Relaxed surfaces of GaFe9 (P4/m)

Miller indices refer to the conventional cell with roughly a = 6.4 Å, c = 2.9 Å. A slab's termination, or an adsorbate's site, needn't be the most stable one. Unless it was free, the lattice is the bulk crystal's, which may come from another functional.

A (100) slab (36 Fe and 4 Ga atoms, net moment 89.4 μB), relaxed in RPBE:
40
Lattice="2.925 0 0 0 12.9005 0 0 0 27.0405" pbc="T T F"
Ga 0 0.016 7.133
Fe 1.463 2.006 7.739
Fe 1.463 8.337 7.838
Fe 0 3.891 8.374
Fe 0 10.318 8.371
Fe 1.463 5.832 8.992
Fe 1.463 12.199 9.051
Fe 0 1.294 9.619
Fe 0 7.743 9.656
Fe 1.463 3.233 10.278
Fe 1.463 9.675 10.306
Fe 0 5.159 10.939
Fe 0 11.603 10.967
Fe 1.463 0.653 11.516
Fe 1.463 7.088 11.557
Fe 0 2.549 12.229
Fe 0 8.994 12.241
Fe 1.463 4.46 12.853
Fe 1.463 10.911 12.865
Ga 0 0.011 13.501
Ga 0 6.439 13.54
Fe 1.463 1.99 14.188
Fe 1.463 8.439 14.176
Fe 0 3.901 14.812
Fe 0 10.357 14.799
Fe 1.463 5.797 15.525
Fe 1.463 12.263 15.484
Fe 0 1.291 16.101
Fe 0 7.748 16.074
Fe 1.463 9.676 16.735
Fe 1.463 3.217 16.762
Fe 0 5.157 17.422
Fe 0 11.608 17.384
Fe 1.463 0.619 18.048
Fe 1.463 7.152 17.989
Fe 0 2.559 18.666
Fe 0 9.033 18.669
Fe 1.463 11.014 19.203
Fe 1.463 4.444 19.301
Ga 0 6.435 19.908

A (100) slab with N added as an adsorbate (72 Fe, 8 Ga and 1 N atoms, net moment 176.7 μB), relaxed in RPBE with the first 58 atoms held:
81
Lattice="5.8501 0 0 0 12.9005 0 0 0 27.0405" pbc="T T F"
Ga 0 0.016 5.883
Ga 2.925 0.016 5.883
Fe 1.463 2.006 6.489
Fe 4.388 2.006 6.489
Fe 1.463 8.337 6.588
Fe 4.388 8.337 6.588
Fe 0 3.891 7.124
Fe 2.925 3.891 7.124
Fe 0 10.318 7.121
Fe 2.925 10.318 7.121
Fe 1.463 5.832 7.742
Fe 4.388 5.832 7.742
Fe 1.463 12.199 7.801
Fe 4.388 12.199 7.801
Fe 0 1.294 8.369
Fe 2.925 1.294 8.369
Fe 0 7.743 8.406
Fe 2.925 7.743 8.406
Fe 1.463 3.233 9.028
Fe 4.388 3.233 9.028
Fe 1.463 9.675 9.056
Fe 4.388 9.675 9.056
Fe 0 5.159 9.689
Fe 2.925 5.159 9.689
Fe 0 11.603 9.717
Fe 2.925 11.603 9.717
Fe 1.463 0.653 10.266
Fe 4.388 0.653 10.266
Fe 1.463 7.088 10.307
Fe 4.388 7.088 10.307
Fe 0 2.549 10.979
Fe 2.925 2.549 10.979
Fe 0 8.994 10.991
Fe 2.925 8.994 10.991
Fe 1.463 4.46 11.603
Fe 4.388 4.46 11.603
Fe 1.463 10.911 11.615
Fe 4.388 10.911 11.615
Ga 0 0.011 12.251
Ga 2.925 0.011 12.251
Ga 0 6.439 12.29
Ga 2.925 6.439 12.29
Fe 1.463 1.99 12.938
Fe 4.388 1.99 12.938
Fe 1.463 8.439 12.926
Fe 4.388 8.439 12.926
Fe 0 10.357 13.549
Fe 2.925 10.357 13.549
Fe 0 3.901 13.562
Fe 2.925 3.901 13.562
Fe 1.463 12.263 14.234
Fe 4.388 12.263 14.234
Fe 1.463 5.797 14.275
Fe 4.388 5.797 14.275
Fe 0 7.748 14.824
Fe 2.925 7.748 14.824
Fe 0 1.291 14.851
Fe 2.925 1.291 14.851
Fe 1.463 3.223 15.473
Fe 4.388 3.24 15.454
Fe 1.463 9.677 15.484
Fe 4.388 9.681 15.485
Fe 0.015 11.619 16.139
Fe 2.91 11.619 16.139
Fe 0.012 5.154 16.179
Fe 2.913 5.154 16.179
Fe 1.463 7.15 16.732
Fe 4.388 0.6 16.781
Fe 4.388 7.142 16.754
Fe 1.463 0.672 16.894
Fe 3.073 2.578 17.351
Fe 5.702 2.578 17.351
Fe 0.002 9.031 17.416
Fe 2.923 9.031 17.416
Fe 4.388 10.99 17.944
Fe 4.388 4.488 18.043
Fe 1.463 11 17.96
N 1.463 2.362 18.109
Fe 1.463 4.339 18.115
Ga 0.035 6.413 18.645
Ga 2.89 6.413 18.645

A (100) slab with N added as an adsorbate (72 Fe, 8 Ga and 1 N atoms, net moment 177 μB), relaxed in RPBE with the first 58 atoms held:
81
Lattice="5.8501 0 0 0 12.9005 0 0 0 27.0405" pbc="T T F"
Ga 0 0.016 5.883
Ga 2.925 0.016 5.883
Fe 1.463 2.006 6.489
Fe 4.388 2.006 6.489
Fe 1.463 8.337 6.588
Fe 4.388 8.337 6.588
Fe 0 3.891 7.124
Fe 2.925 3.891 7.124
Fe 0 10.318 7.121
Fe 2.925 10.318 7.121
Fe 1.463 5.832 7.742
Fe 4.388 5.832 7.742
Fe 1.463 12.199 7.801
Fe 4.388 12.199 7.801
Fe 0 1.294 8.369
Fe 2.925 1.294 8.369
Fe 0 7.743 8.406
Fe 2.925 7.743 8.406
Fe 1.463 3.233 9.028
Fe 4.388 3.233 9.028
Fe 1.463 9.675 9.056
Fe 4.388 9.675 9.056
Fe 0 5.159 9.689
Fe 2.925 5.159 9.689
Fe 0 11.603 9.717
Fe 2.925 11.603 9.717
Fe 1.463 0.653 10.266
Fe 4.388 0.653 10.266
Fe 1.463 7.088 10.307
Fe 4.388 7.088 10.307
Fe 0 2.549 10.979
Fe 2.925 2.549 10.979
Fe 0 8.994 10.991
Fe 2.925 8.994 10.991
Fe 1.463 4.46 11.603
Fe 4.388 4.46 11.603
Fe 1.463 10.911 11.615
Fe 4.388 10.911 11.615
Ga 0 0.011 12.251
Ga 2.925 0.011 12.251
Ga 0 6.439 12.29
Ga 2.925 6.439 12.29
Fe 1.463 1.99 12.938
Fe 4.388 1.99 12.938
Fe 1.463 8.439 12.926
Fe 4.388 8.439 12.926
Fe 0 10.357 13.549
Fe 2.925 10.357 13.549
Fe 0 3.901 13.562
Fe 2.925 3.901 13.562
Fe 1.463 12.263 14.234
Fe 4.388 12.263 14.234
Fe 1.463 5.797 14.275
Fe 4.388 5.797 14.275
Fe 0 7.748 14.824
Fe 2.925 7.748 14.824
Fe 0 1.291 14.851
Fe 2.925 1.291 14.851
Fe 1.467 3.217 15.509
Fe 4.383 3.217 15.509
Fe 1.47 9.666 15.486
Fe 4.38 9.666 15.486
Fe 0 11.548 16.011
Fe 2.925 11.62 16.139
Fe 0 5.16 16.172
Fe 2.925 5.158 16.17
Fe 1.468 7.159 16.742
Fe 4.382 7.159 16.742
Fe 1.403 0.592 16.836
Fe 4.447 0.592 16.836
Fe 2.925 2.535 17.395
Fe 0 2.594 17.406
Fe 0 9.022 17.429
Fe 2.925 9.077 17.435
N 0 12.413 17.747
Fe 1.417 11.065 17.949
Fe 4.434 11.065 17.949
Fe 1.478 4.454 18.045
Fe 4.373 4.454 18.045
Ga 0 6.429 18.655
Ga 2.925 6.448 18.662

A (100) slab (72 Fe and 8 Ga atoms, net moment 178.4 μB), relaxed in RPBE with the first 58 atoms held:
80
Lattice="5.8501 0 0 0 12.9005 0 0 0 27.0405" pbc="T T F"
Ga 0 0.016 5.883
Ga 2.925 0.016 5.883
Fe 1.463 2.006 6.489
Fe 4.388 2.006 6.489
Fe 1.463 8.337 6.588
Fe 4.388 8.337 6.588
Fe 0 3.891 7.124
Fe 2.925 3.891 7.124
Fe 0 10.318 7.121
Fe 2.925 10.318 7.121
Fe 1.463 5.832 7.742
Fe 4.388 5.832 7.742
Fe 1.463 12.199 7.801
Fe 4.388 12.199 7.801
Fe 0 1.294 8.369
Fe 2.925 1.294 8.369
Fe 0 7.743 8.406
Fe 2.925 7.743 8.406
Fe 1.463 3.233 9.028
Fe 4.388 3.233 9.028
Fe 1.463 9.675 9.056
Fe 4.388 9.675 9.056
Fe 0 5.159 9.689
Fe 2.925 5.159 9.689
Fe 0 11.603 9.717
Fe 2.925 11.603 9.717
Fe 1.463 0.653 10.266
Fe 4.388 0.653 10.266
Fe 1.463 7.088 10.307
Fe 4.388 7.088 10.307
Fe 0 2.549 10.979
Fe 2.925 2.549 10.979
Fe 0 8.994 10.991
Fe 2.925 8.994 10.991
Fe 1.463 4.46 11.603
Fe 4.388 4.46 11.603
Fe 1.463 10.911 11.615
Fe 4.388 10.911 11.615
Ga 0 0.011 12.251
Ga 2.925 0.011 12.251
Ga 0 6.439 12.29
Ga 2.925 6.439 12.29
Fe 1.463 1.99 12.938
Fe 4.388 1.99 12.938
Fe 1.463 8.439 12.926
Fe 4.388 8.439 12.926
Fe 0 10.357 13.549
Fe 2.925 10.357 13.549
Fe 0 3.901 13.562
Fe 2.925 3.901 13.562
Fe 1.463 12.263 14.234
Fe 4.388 12.263 14.234
Fe 1.463 5.797 14.275
Fe 4.388 5.797 14.275
Fe 0 7.748 14.824
Fe 2.925 7.748 14.824
Fe 0 1.291 14.851
Fe 2.925 1.291 14.851
Fe 1.463 3.217 15.512
Fe 4.388 3.217 15.512
Fe 1.463 9.676 15.485
Fe 4.388 9.676 15.485
Fe 0 11.609 16.136
Fe 2.925 11.609 16.136
Fe 0 5.156 16.171
Fe 2.925 5.156 16.171
Fe 1.463 7.152 16.739
Fe 4.388 7.152 16.738
Fe 1.463 0.619 16.8
Fe 4.388 0.62 16.8
Fe 0 2.561 17.416
Fe 2.925 2.561 17.416
Fe 0 9.036 17.42
Fe 2.925 9.036 17.42
Fe 1.463 4.449 18.048
Fe 4.388 4.45 18.048
Fe 1.463 11.013 17.955
Fe 4.388 11.013 17.954
Ga 0 6.44 18.659
Ga 2.925 6.44 18.659
